Relaxed structures from a DFT study of Cl at the Σ3 (110) twist grain boundary in bcc Mo

They can include metastable forms and reference structures, such as a clean host or a free molecule. Learned potentials proposed many of the starting structures, and made any amorphous part.

A periodic cell (ClMo155), relaxed in r2SCAN with the first 24 atoms held:
156
Lattice="7.7178 5.4573 0 -7.7178 5.4573 0 -1.2939 -1.0299 29.1011" pbc="T T T"
Mo -3.859 4.106 0.008
Mo 3.859 4.106 0.008
Mo -3.859 6.834 0.008
Mo 3.859 6.834 0.008
Mo -1.278 2.285 0.075
Mo 1.276 3.164 0.08
Mo -1.278 5.014 0.075
Mo 6.44 5.014 0.075
Mo -6.442 5.892 0.08
Mo 1.276 5.893 0.08
Mo -1.278 7.742 0.075
Mo 1.276 8.621 0.08
Mo -3.873 1.317 26.81
Mo 1.288 2.204 26.816
Mo -3.873 4.046 26.81
Mo 3.845 4.046 26.81
Mo -6.43 4.932 26.816
Mo 1.288 4.933 26.816
Mo -3.873 6.774 26.81
Mo 1.288 7.661 26.816
Mo -1.293 0.379 26.88
Mo -1.293 3.108 26.88
Mo -1.293 5.836 26.88
Mo -1.293 8.565 26.88
Mo -0.003 1.377 2.286
Mo 2.572 2.29 2.273
Mo -2.577 3.196 2.272
Mo -0.003 4.104 2.285
Mo -5.146 5.019 2.272
Mo 2.572 5.019 2.272
Mo -2.577 5.923 2.272
Mo 5.141 5.923 2.272
Mo -0.003 6.833 2.285
Mo 2.572 7.748 2.272
Mo -2.576 8.653 2.273
Mo -0.002 9.561 2.285
Mo -1.293 2.302 4.501
Mo 1.283 3.207 4.501
Mo -3.864 4.118 4.494
Mo 3.854 4.119 4.494
Mo -1.292 5.032 4.5
Mo 6.425 5.031 4.5
Mo -6.436 5.935 4.5
Mo 1.282 5.935 4.501
Mo -3.864 6.848 4.495
Mo 3.854 6.848 4.494
Mo -1.293 7.76 4.5
Mo 1.282 8.664 4.5
Mo -0.009 1.403 6.727
Mo 2.567 2.313 6.729
Mo -2.584 3.224 6.728
Mo -0.009 4.131 6.729
Mo -5.151 5.042 6.732
Mo 2.567 5.043 6.73
Mo -2.583 5.952 6.727
Mo 5.134 5.951 6.727
Mo -0.008 6.861 6.731
Mo 2.566 7.77 6.731
Mo -2.584 8.681 6.727
Mo -0.008 9.588 6.729
Mo -1.299 2.329 8.961
Mo 1.276 3.232 8.955
Mo -3.871 4.145 8.964
Mo 3.846 4.142 8.958
Mo -1.298 5.056 8.962
Mo 6.421 5.06 8.956
Mo -6.442 5.965 8.955
Mo 1.275 5.962 8.959
Mo -3.87 6.871 8.962
Mo 3.847 6.874 8.964
Mo -1.297 7.786 8.958
Mo 1.277 8.693 8.958
Mo -0.009 1.433 11.178
Mo 2.556 2.336 11.192
Mo -2.59 3.246 11.193
Mo -0.016 4.159 11.177
Mo -5.161 5.066 11.19
Mo 2.556 5.066 11.186
Mo -2.59 5.973 11.183
Mo 5.126 5.969 11.175
Mo -0.014 6.892 11.173
Mo 2.561 7.797 11.184
Mo -2.584 8.707 11.171
Mo -0.011 9.621 11.175
Mo -1.278 2.345 13.353
Mo 1.243 3.268 13.406
Mo -3.884 4.1 13.44
Mo 3.841 4.143 13.422
Mo 6.425 5.101 13.376
Mo -1.277 5.163 13.367
Mo -6.441 5.981 13.407
Mo 1.268 5.993 13.386
Mo 3.848 6.843 13.448
Mo -3.901 6.91 13.396
Mo -1.302 7.843 13.393
Mo 1.261 8.711 13.384
Cl -2.513 4.625 15.405
Mo -0.026 1.279 15.694
Mo 2.569 3.012 15.741
Mo -0.047 4.018 15.687
Mo 5.12 4.856 15.73
Mo -5.125 5.735 15.744
Mo 2.564 5.727 15.744
Mo 0.011 6.788 15.711
Mo -0.022 9.49 15.685
Mo -2.626 2.171 15.782
Mo -5.208 2.991 15.774
Mo -2.598 7.631 15.758
Mo -1.302 0.332 17.94
Mo 1.267 2.159 17.936
Mo -6.447 4.895 17.941
Mo 1.258 4.885 17.936
Mo -1.306 8.529 17.944
Mo -1.306 3.06 17.991
Mo -3.888 3.958 17.989
Mo 3.838 3.98 17.956
Mo -1.292 5.797 17.966
Mo -3.865 6.701 17.955
Mo 3.842 6.689 17.951
Mo 1.262 7.619 17.959
Mo -0.021 6.714 20.148
Mo -0.019 1.263 20.159
Mo -2.584 2.162 20.182
Mo -5.158 3.079 20.153
Mo 2.562 3.071 20.156
Mo -0.008 3.983 20.172
Mo -2.586 4.904 20.171
Mo 5.133 4.9 20.169
Mo -5.168 5.814 20.172
Mo 2.554 5.803 20.165
Mo -2.588 7.634 20.171
Mo -0.018 9.451 20.155
Mo -1.297 0.362 22.402
Mo -3.874 1.278 22.391
Mo 1.271 2.18 22.399
Mo -1.299 3.092 22.405
Mo -3.868 4.008 22.393
Mo 3.848 4.005 22.396
Mo -6.443 4.905 22.388
Mo 1.269 4.911 22.389
Mo -1.301 5.82 22.399
Mo -3.87 6.735 22.399
Mo 1.27 7.639 22.402
Mo -1.295 8.547 22.396
Mo -0.01 1.288 24.616
Mo -2.58 2.193 24.62
Mo -5.157 3.108 24.606
Mo 2.561 3.109 24.606
Mo -7.731 4.02 24.623
Mo -0.011 4.021 24.621
Mo -2.58 4.922 24.617
Mo 5.139 4.921 24.616
Mo -5.157 5.835 24.609
Mo 2.563 5.834 24.611
Mo -0.01 6.747 24.617
Mo -2.579 7.649 24.619

A periodic cell (ClMo155), relaxed in r2SCAN with the first 24 atoms held:
156
Lattice="7.7178 5.4573 0 -7.7178 5.4573 0 -1.2939 -1.0299 29.1011" pbc="T T T"
Mo -3.859 4.106 0.008
Mo 3.859 4.106 0.008
Mo -3.859 6.834 0.008
Mo 3.859 6.834 0.008
Mo -1.278 2.285 0.075
Mo 1.276 3.164 0.08
Mo -1.278 5.014 0.075
Mo 6.44 5.014 0.075
Mo -6.442 5.892 0.08
Mo 1.276 5.893 0.08
Mo -1.278 7.742 0.075
Mo 1.276 8.621 0.08
Mo -3.873 1.317 26.81
Mo 1.288 2.204 26.816
Mo -3.873 4.046 26.81
Mo 3.845 4.046 26.81
Mo -6.43 4.932 26.816
Mo 1.288 4.933 26.816
Mo -3.873 6.774 26.81
Mo 1.288 7.661 26.816
Mo -1.293 0.379 26.88
Mo -1.293 3.108 26.88
Mo -1.293 5.836 26.88
Mo -1.293 8.565 26.88
Mo -0.004 1.376 2.284
Mo 2.572 2.291 2.274
Mo -2.576 3.195 2.272
Mo -0.004 4.104 2.287
Mo -5.146 5.019 2.272
Mo 2.571 5.018 2.27
Mo -2.577 5.923 2.274
Mo 5.141 5.924 2.273
Mo -0.002 6.834 2.283
Mo 2.572 7.748 2.274
Mo -2.577 8.653 2.272
Mo -0.003 9.562 2.287
Mo -1.296 2.303 4.502
Mo 1.281 3.207 4.497
Mo -3.864 4.119 4.496
Mo 3.855 4.12 4.496
Mo -1.292 5.035 4.497
Mo 6.425 5.033 4.499
Mo -6.436 5.936 4.5
Mo 1.282 5.936 4.5
Mo -3.865 6.847 4.493
Mo 3.852 6.845 4.49
Mo -1.294 7.76 4.502
Mo 1.282 8.664 4.498
Mo -0.008 1.401 6.73
Mo 2.566 2.314 6.726
Mo -2.586 3.223 6.721
Mo -0.014 4.131 6.733
Mo -5.155 5.044 6.732
Mo 2.566 5.042 6.729
Mo -2.587 5.95 6.735
Mo 5.136 5.956 6.736
Mo -0.01 6.861 6.729
Mo 2.57 7.773 6.735
Mo -2.585 8.681 6.724
Mo -0.011 9.589 6.726
Mo 1.274 3.243 8.941
Mo 6.411 5.05 8.95
Mo -6.445 5.962 8.948
Mo -1.3 2.327 8.969
Mo -3.877 4.149 8.976
Mo 3.841 4.145 8.966
Mo -1.302 5.06 8.958
Mo 1.275 5.965 8.954
Mo -3.864 6.882 8.951
Mo 3.845 6.87 8.966
Mo -1.296 7.791 8.967
Mo 1.273 8.687 8.95
Mo -0.032 1.448 11.135
Mo 2.553 2.343 11.143
Mo -2.596 3.247 11.168
Mo -0.016 4.173 11.175
Mo -5.154 5.067 11.163
Mo 2.556 5.072 11.189
Mo -2.598 5.979 11.193
Mo 5.134 5.969 11.193
Mo -0.02 6.882 11.171
Mo 2.556 7.791 11.187
Mo -2.587 8.708 11.194
Mo -0.002 9.617 11.167
Mo 1.234 3.225 13.345
Mo -1.348 2.435 13.357
Mo -3.848 4.074 13.421
Mo 3.831 4.12 13.436
Mo -1.291 5.145 13.388
Mo 6.481 5.146 13.389
Mo 1.262 6 13.397
Mo -3.91 6.839 13.446
Mo 3.839 6.825 13.445
Mo -1.286 7.862 13.389
Mo 1.265 8.684 13.37
Cl -6.416 6.217 13.731
Mo -0.03 1.306 15.699
Mo -2.599 2.142 15.743
Mo -5.164 3.019 15.736
Mo -0.013 4.019 15.682
Mo -2.595 4.863 15.741
Mo 5.136 4.872 15.712
Mo -0.018 6.715 15.708
Mo -2.617 7.584 15.716
Mo -0.042 9.404 15.741
Mo 2.576 3.059 15.775
Mo -5.142 5.699 15.76
Mo 2.562 5.762 15.757
Mo -1.302 0.338 17.94
Mo 1.268 2.159 17.936
Mo -1.299 3.064 17.945
Mo 3.852 3.97 17.947
Mo -6.449 4.888 17.945
Mo -1.305 5.796 17.943
Mo -3.876 6.702 17.948
Mo -1.304 8.524 17.934
Mo -3.873 3.969 17.953
Mo 1.266 4.892 17.954
Mo 3.849 6.696 17.951
Mo 1.273 7.612 17.959
Mo -0.015 1.259 20.158
Mo -2.583 2.17 20.167
Mo -5.158 3.075 20.166
Mo 2.558 3.075 20.163
Mo -0.016 3.989 20.16
Mo -2.584 4.9 20.165
Mo 5.135 4.896 20.166
Mo -5.16 5.806 20.162
Mo 2.56 5.801 20.167
Mo -0.016 6.72 20.164
Mo -2.584 7.629 20.169
Mo -0.015 9.448 20.161
Mo -1.297 0.363 22.4
Mo -3.868 1.276 22.396
Mo 1.271 2.179 22.395
Mo -1.297 3.092 22.399
Mo -3.869 4.006 22.394
Mo 3.848 4.005 22.397
Mo -6.445 4.908 22.396
Mo 1.272 4.909 22.396
Mo -1.297 5.819 22.402
Mo -3.868 6.734 22.395
Mo 1.272 7.637 22.396
Mo -1.297 8.549 22.402
Mo -0.011 1.29 24.619
Mo -2.58 2.192 24.616
Mo -5.155 3.107 24.607
Mo 2.562 3.107 24.606
Mo -7.729 4.018 24.619
Mo -0.011 4.018 24.618
Mo -2.58 4.92 24.618
Mo 5.138 4.921 24.618
Mo -5.156 5.836 24.607
Mo 2.561 5.836 24.606
Mo -0.011 6.746 24.618
Mo -2.58 7.649 24.617

A periodic cell (ClMo155), relaxed in r2SCAN with the first 24 atoms held:
156
Lattice="7.7178 5.4573 0 -7.7178 5.4573 0 -1.2939 -1.0299 29.1011" pbc="T T T"
Mo -3.859 4.106 0.008
Mo 3.859 4.106 0.008
Mo -3.859 6.834 0.008
Mo 3.859 6.834 0.008
Mo -1.278 2.285 0.075
Mo 1.276 3.164 0.08
Mo -1.278 5.014 0.075
Mo 6.44 5.014 0.075
Mo -6.442 5.892 0.08
Mo 1.276 5.893 0.08
Mo -1.278 7.742 0.075
Mo 1.276 8.621 0.08
Mo -3.873 1.317 26.81
Mo 1.288 2.204 26.816
Mo -3.873 4.046 26.81
Mo 3.845 4.046 26.81
Mo -6.43 4.932 26.816
Mo 1.288 4.933 26.816
Mo -3.873 6.774 26.81
Mo 1.288 7.661 26.816
Mo -1.293 0.379 26.88
Mo -1.293 3.108 26.88
Mo -1.293 5.836 26.88
Mo -1.293 8.565 26.88
Mo 0.003 1.348 2.286
Mo 2.577 2.262 2.272
Mo -2.572 3.167 2.272
Mo 0.002 4.076 2.285
Mo -5.141 4.991 2.272
Mo 2.578 4.991 2.272
Mo -2.571 5.895 2.271
Mo 5.147 5.895 2.272
Mo 0.003 6.806 2.285
Mo 2.577 7.72 2.272
Mo -2.571 8.624 2.271
Mo 0.002 9.534 2.285
Mo -1.283 2.249 4.5
Mo 1.292 3.153 4.499
Mo -3.854 4.065 4.494
Mo 3.863 4.065 4.494
Mo -1.283 4.977 4.5
Mo 6.435 4.977 4.501
Mo -6.425 5.881 4.499
Mo 1.292 5.882 4.499
Mo -3.854 6.795 4.494
Mo 3.863 6.794 4.494
Mo -1.283 7.706 4.501
Mo 1.292 8.61 4.499
Mo 0.006 1.324 6.728
Mo 2.582 2.232 6.729
Mo -2.569 3.142 6.727
Mo 0.008 4.052 6.727
Mo -5.136 4.961 6.728
Mo 2.581 4.961 6.728
Mo -2.568 5.871 6.729
Mo 5.149 5.869 6.728
Mo 0.006 6.782 6.728
Mo 2.582 7.689 6.728
Mo -2.569 8.601 6.729
Mo 0.006 9.51 6.729
Mo -1.28 2.224 8.954
Mo 1.296 3.126 8.959
Mo -3.849 4.042 8.962
Mo 3.868 4.038 8.963
Mo -1.28 4.948 8.955
Mo 6.439 4.952 8.958
Mo -6.422 5.856 8.958
Mo 1.295 5.853 8.954
Mo -3.85 6.768 8.963
Mo 3.869 6.771 8.958
Mo -1.281 7.677 8.955
Mo 1.294 8.584 8.954
Mo 0.012 1.3 11.174
Mo 2.584 2.208 11.195
Mo -2.561 3.119 11.194
Mo 0.006 4.027 11.173
Mo -5.132 4.938 11.18
Mo 2.588 4.942 11.176
Mo -2.564 5.847 11.19
Mo 5.157 5.844 11.184
Mo 0.007 6.752 11.169
Mo 2.58 7.663 11.17
Mo -2.567 8.571 11.184
Mo 0.008 9.479 11.166
Mo -1.242 2.195 13.392
Mo 1.279 3.112 13.364
Mo -3.821 3.984 13.412
Mo -1.275 4.939 13.392
Mo 6.446 4.925 13.377
Mo -6.455 5.744 13.351
Mo 1.289 5.819 13.373
Mo 3.875 6.75 13.433
Mo -1.261 7.665 13.373
Mo 1.297 8.53 13.388
Mo 3.866 4.048 13.457
Mo -3.838 6.793 13.453
Cl -5.24 6.203 15.407
Mo 0.02 1.351 15.683
Mo -2.577 2.298 15.744
Mo 0.006 4.083 15.687
Mo 5.141 5.041 15.748
Mo 2.587 5.933 15.738
Mo 0.012 6.786 15.678
Mo -0.023 9.487 15.701
Mo -5.129 3.152 15.762
Mo 2.621 3.158 15.799
Mo -2.588 5.023 15.753
Mo -2.521 7.771 15.774
Mo -1.268 0.446 17.939
Mo -1.275 3.171 17.944
Mo 1.293 5.003 17.939
Mo -1.278 5.894 17.945
Mo 1.297 7.723 17.943
Mo 1.294 2.275 17.992
Mo -3.857 4.09 17.95
Mo 3.869 4.1 17.955
Mo -6.431 5 17.957
Mo -3.834 6.833 17.99
Mo 3.871 6.808 17.957
Mo -1.27 8.628 17.957
Mo 0.01 9.535 20.145
Mo -0.003 1.349 20.174
Mo -2.569 2.262 20.157
Mo -5.138 3.157 20.169
Mo 2.576 3.171 20.183
Mo 0.008 4.071 20.161
Mo -2.558 4.977 20.174
Mo 5.157 4.987 20.166
Mo -5.139 5.886 20.169
Mo 2.577 5.89 20.17
Mo 0.006 6.797 20.154
Mo -2.565 7.712 20.156
Mo -1.282 0.417 22.396
Mo -3.856 1.333 22.396
Mo 1.286 2.236 22.399
Mo -1.284 3.148 22.406
Mo -3.856 4.06 22.399
Mo 3.866 4.059 22.392
Mo -6.429 4.966 22.392
Mo 1.284 4.966 22.397
Mo -1.287 5.88 22.395
Mo -3.858 6.788 22.394
Mo 1.281 7.696 22.39
Mo -1.282 8.605 22.41
Mo -0.004 1.317 24.62
Mo -2.573 2.221 24.617
Mo -5.149 3.137 24.608
Mo 2.569 3.137 24.61
Mo -7.723 4.046 24.617
Mo -0.006 4.048 24.616
Mo -2.573 4.951 24.619
Mo 5.144 4.952 24.622
Mo -5.148 5.865 24.607
Mo 2.57 5.866 24.605
Mo -0.002 6.774 24.623
Mo -2.571 7.679 24.617

A periodic cell (ClMo155), relaxed in r2SCAN with the first 24 atoms held:
156
Lattice="7.7178 5.4573 0 -7.7178 5.4573 0 -1.2939 -1.0299 29.1011" pbc="T T T"
Mo -3.859 4.106 0.008
Mo 3.859 4.106 0.008
Mo -3.859 6.834 0.008
Mo 3.859 6.834 0.008
Mo -1.278 2.285 0.075
Mo 1.276 3.164 0.08
Mo -1.278 5.014 0.075
Mo 6.44 5.014 0.075
Mo -6.442 5.892 0.08
Mo 1.276 5.893 0.08
Mo -1.278 7.742 0.075
Mo 1.276 8.621 0.08
Mo -3.873 1.317 26.81
Mo 1.288 2.204 26.816
Mo -3.873 4.046 26.81
Mo 3.845 4.046 26.81
Mo -6.43 4.932 26.816
Mo 1.288 4.933 26.816
Mo -3.873 6.774 26.81
Mo 1.288 7.661 26.816
Mo -1.293 0.379 26.88
Mo -1.293 3.108 26.88
Mo -1.293 5.836 26.88
Mo -1.293 8.565 26.88
Mo -0.002 1.366 2.285
Mo 2.574 2.281 2.271
Mo -2.574 3.185 2.27
Mo -0.001 4.096 2.284
Mo -5.144 5.01 2.271
Mo 2.574 5.01 2.27
Mo -2.575 5.913 2.272
Mo 5.143 5.914 2.271
Mo -0.002 6.823 2.284
Mo 2.574 7.739 2.272
Mo -2.575 8.643 2.27
Mo -0.002 9.553 2.284
Mo -1.289 2.285 4.498
Mo 1.286 3.188 4.497
Mo -3.861 4.101 4.494
Mo 3.857 4.101 4.493
Mo -1.29 5.013 4.499
Mo 6.428 5.012 4.498
Mo -6.432 5.917 4.497
Mo 1.285 5.918 4.498
Mo -3.861 6.829 4.493
Mo 3.857 6.83 4.492
Mo -1.289 7.742 4.498
Mo 1.286 8.646 4.498
Mo -0.004 1.377 6.726
Mo 2.571 2.285 6.728
Mo -2.581 3.198 6.728
Mo -0.004 4.105 6.726
Mo -5.147 5.014 6.729
Mo 2.571 5.014 6.726
Mo -2.578 5.928 6.723
Mo 5.14 5.927 6.725
Mo -0.004 6.834 6.727
Mo 2.569 7.741 6.728
Mo -2.58 8.652 6.724
Mo -0.003 9.563 6.725
Mo -1.29 2.291 8.957
Mo 1.28 3.198 8.951
Mo -3.864 4.107 8.951
Mo 3.853 4.11 8.956
Mo -1.296 5.021 8.954
Mo 6.426 5.019 8.952
Mo -6.436 5.925 8.957
Mo 1.283 5.928 8.951
Mo -3.871 6.831 8.958
Mo 3.855 6.841 8.956
Mo -1.291 7.751 8.953
Mo 1.289 8.656 8.955
Mo -0.003 1.389 11.167
Mo 2.565 2.295 11.175
Mo -2.586 3.202 11.184
Mo -0.008 4.12 11.162
Mo -5.161 5.034 11.209
Mo 2.569 5.029 11.17
Mo -2.584 5.928 11.182
Mo 5.138 5.931 11.176
Mo -0.006 6.846 11.164
Mo 2.57 7.757 11.184
Mo -2.587 8.644 11.163
Mo -0.005 9.573 11.172
Mo 6.398 4.973 13.298
Mo -1.27 2.375 13.362
Mo 1.29 3.244 13.368
Mo 3.852 4.091 13.421
Mo -1.288 5.054 13.374
Mo 1.276 5.936 13.377
Mo -6.421 5.956 13.424
Mo -3.87 6.832 13.441
Mo 3.855 6.82 13.445
Mo -1.284 7.76 13.377
Mo 1.273 8.658 13.389
Mo -3.859 4.077 13.453
Cl -0.61 0.888 15.271
Mo 2.524 3.041 15.735
Mo -0.009 4.057 15.68
Mo -2.597 4.945 15.749
Mo 5.052 4.877 15.747
Mo 2.574 5.812 15.746
Mo 0.003 6.74 15.683
Mo -2.582 7.655 15.735
Mo 0.02 9.46 15.719
Mo -2.618 2.271 15.788
Mo -5.151 3.081 15.762
Mo -5.098 5.79 15.776
Mo 1.266 2.184 17.944
Mo 3.839 4.002 17.948
Mo 1.275 4.926 17.941
Mo -1.284 8.557 17.943
Mo -1.297 0.371 17.981
Mo -1.275 3.117 17.958
Mo -3.866 4.009 17.98
Mo -6.423 4.934 17.967
Mo -1.299 5.845 17.955
Mo -3.866 6.744 17.96
Mo 3.857 6.74 17.967
Mo 1.28 7.642 17.953
Mo -0.009 1.29 20.164
Mo -2.579 2.208 20.18
Mo -5.155 3.104 20.171
Mo 2.559 3.103 20.162
Mo -0.009 4.023 20.168
Mo -2.575 4.929 20.171
Mo 5.148 4.931 20.152
Mo -5.147 5.833 20.18
Mo 2.567 5.83 20.166
Mo -0.007 6.747 20.167
Mo -2.578 7.662 20.168
Mo -0.003 9.468 20.165
Mo -1.289 0.384 22.4
Mo -3.86 1.29 22.392
Mo 1.276 2.198 22.395
Mo -1.29 3.114 22.406
Mo -3.864 4.025 22.402
Mo 3.852 4.024 22.405
Mo -6.441 4.928 22.401
Mo 1.28 4.926 22.394
Mo -1.291 5.842 22.405
Mo -3.865 6.758 22.395
Mo 1.278 7.656 22.398
Mo -1.295 8.572 22.399
Mo -0.008 1.3 24.619
Mo -2.576 2.2 24.62
Mo -5.151 3.116 24.607
Mo 2.567 3.118 24.605
Mo -7.726 4.029 24.621
Mo -0.008 4.027 24.62
Mo -2.577 4.933 24.619
Mo 5.141 4.931 24.618
Mo -5.153 5.848 24.61
Mo 2.563 5.849 24.612
Mo -0.008 6.757 24.616
Mo -2.574 7.658 24.623

A periodic cell (ClMo155), relaxed in r2SCAN with the first 24 atoms held:
156
Lattice="7.7178 5.4573 0 -7.7178 5.4573 0 -1.2939 -1.0299 29.1011" pbc="T T T"
Mo -3.859 4.106 0.008
Mo 3.859 4.106 0.008
Mo -3.859 6.834 0.008
Mo 3.859 6.834 0.008
Mo -1.278 2.285 0.075
Mo 1.276 3.164 0.08
Mo -1.278 5.014 0.075
Mo 6.44 5.014 0.075
Mo -6.442 5.892 0.08
Mo 1.276 5.893 0.08
Mo -1.278 7.742 0.075
Mo 1.276 8.621 0.08
Mo -3.873 1.317 26.81
Mo 1.288 2.204 26.816
Mo -3.873 4.046 26.81
Mo 3.845 4.046 26.81
Mo -6.43 4.932 26.816
Mo 1.288 4.933 26.816
Mo -3.873 6.774 26.81
Mo 1.288 7.661 26.816
Mo -1.293 0.379 26.88
Mo -1.293 3.108 26.88
Mo -1.293 5.836 26.88
Mo -1.293 8.565 26.88
Mo -0.003 1.365 2.282
Mo 2.572 2.283 2.274
Mo -2.575 3.187 2.271
Mo 0 4.096 2.288
Mo -5.145 5.012 2.271
Mo 2.574 5.013 2.268
Mo -2.575 5.915 2.274
Mo 5.142 5.915 2.275
Mo -0.002 6.824 2.285
Mo 2.572 7.739 2.274
Mo -2.576 8.643 2.271
Mo -0.001 9.554 2.287
Mo -1.289 2.29 4.504
Mo 1.285 3.193 4.491
Mo -3.862 4.103 4.491
Mo 3.853 4.1 4.499
Mo -1.292 5.02 4.502
Mo 6.427 5.015 4.499
Mo -6.432 5.924 4.504
Mo 1.281 5.917 4.504
Mo -3.858 6.832 4.496
Mo 3.855 6.831 4.493
Mo -1.291 7.746 4.5
Mo 1.284 8.648 4.497
Mo -0.006 1.383 6.728
Mo 2.574 2.288 6.744
Mo -2.582 3.194 6.713
Mo -0.011 4.112 6.741
Mo -5.154 5.014 6.716
Mo 2.571 5.021 6.734
Mo -2.58 5.932 6.729
Mo 5.137 5.931 6.726
Mo -0.002 6.846 6.723
Mo 2.57 7.748 6.73
Mo -2.577 8.661 6.726
Mo -0.011 9.564 6.734
Mo 1.279 3.208 8.943
Mo -3.873 4.107 8.919
Mo -1.282 5.017 8.93
Mo -3.889 6.849 8.938
Mo -1.301 2.299 8.961
Mo 3.856 4.116 8.963
Mo 6.426 5.037 8.955
Mo -6.434 5.934 8.957
Mo 1.277 5.937 8.953
Mo 3.849 6.84 8.963
Mo -1.298 7.751 8.97
Mo 1.277 8.667 8.953
Mo 0.028 4.117 11.143
Mo -0.016 1.391 11.169
Mo 2.532 2.346 11.159
Mo -2.577 3.23 11.178
Mo -5.156 5.04 11.173
Mo 2.571 5.042 11.185
Mo 5.127 5.929 11.182
Mo 0.009 6.856 11.171
Mo 2.55 7.755 11.185
Mo -2.583 8.677 11.19
Mo -0.016 9.591 11.169
Cl -2.789 5.71 11.58
Mo -1.292 2.343 13.371
Mo 1.265 3.21 13.398
Mo 3.849 4.089 13.444
Mo -1.279 5.086 13.366
Mo 6.435 5.088 13.386
Mo -6.449 5.941 13.388
Mo 1.255 5.93 13.387
Mo 3.845 6.812 13.45
Mo -1.25 7.853 13.385
Mo 1.261 8.666 13.391
Mo -3.928 4.019 13.527
Mo -3.862 6.84 13.451
Mo -0.009 1.298 15.691
Mo -2.578 2.172 15.748
Mo -0.01 4.023 15.687
Mo -2.581 4.915 15.74
Mo 5.126 4.907 15.742
Mo -0.012 6.752 15.682
Mo -2.594 7.639 15.736
Mo -0.004 9.483 15.686
Mo -5.135 3.076 15.752
Mo 2.567 3.071 15.754
Mo -5.147 5.813 15.753
Mo 2.569 5.803 15.75
Mo -1.29 0.364 17.947
Mo 1.276 2.192 17.948
Mo -1.292 3.094 17.946
Mo -3.864 4.003 17.95
Mo -6.44 4.918 17.946
Mo 1.275 4.92 17.944
Mo -1.295 5.823 17.939
Mo 1.274 7.648 17.948
Mo -1.291 8.553 17.945
Mo 3.854 4.003 17.956
Mo -3.864 6.732 17.952
Mo 3.852 6.73 17.956
Mo -0.008 1.283 20.162
Mo -2.577 2.196 20.168
Mo -5.153 3.099 20.167
Mo 2.564 3.1 20.165
Mo -0.008 4.013 20.161
Mo -2.575 4.925 20.168
Mo 5.141 4.924 20.168
Mo -5.153 5.827 20.166
Mo 2.566 5.827 20.166
Mo -0.007 6.741 20.159
Mo -2.577 7.652 20.166
Mo -0.009 9.469 20.162
Mo -1.292 0.379 22.401
Mo -3.864 1.291 22.395
Mo 1.276 2.195 22.396
Mo -1.293 3.107 22.402
Mo -3.865 4.02 22.396
Mo 3.853 4.02 22.396
Mo -6.441 4.924 22.396
Mo 1.276 4.924 22.396
Mo -1.294 5.836 22.402
Mo -3.865 6.75 22.396
Mo 1.276 7.652 22.394
Mo -1.292 8.565 22.401
Mo -0.008 1.297 24.619
Mo -2.577 2.2 24.619
Mo -5.153 3.115 24.606
Mo 2.564 3.115 24.607
Mo -7.726 4.026 24.618
Mo -0.009 4.026 24.619
Mo -2.577 4.929 24.619
Mo 5.141 4.928 24.618
Mo -5.152 5.844 24.608
Mo 2.564 5.844 24.607
Mo -0.009 6.755 24.619
Mo -2.577 7.657 24.619
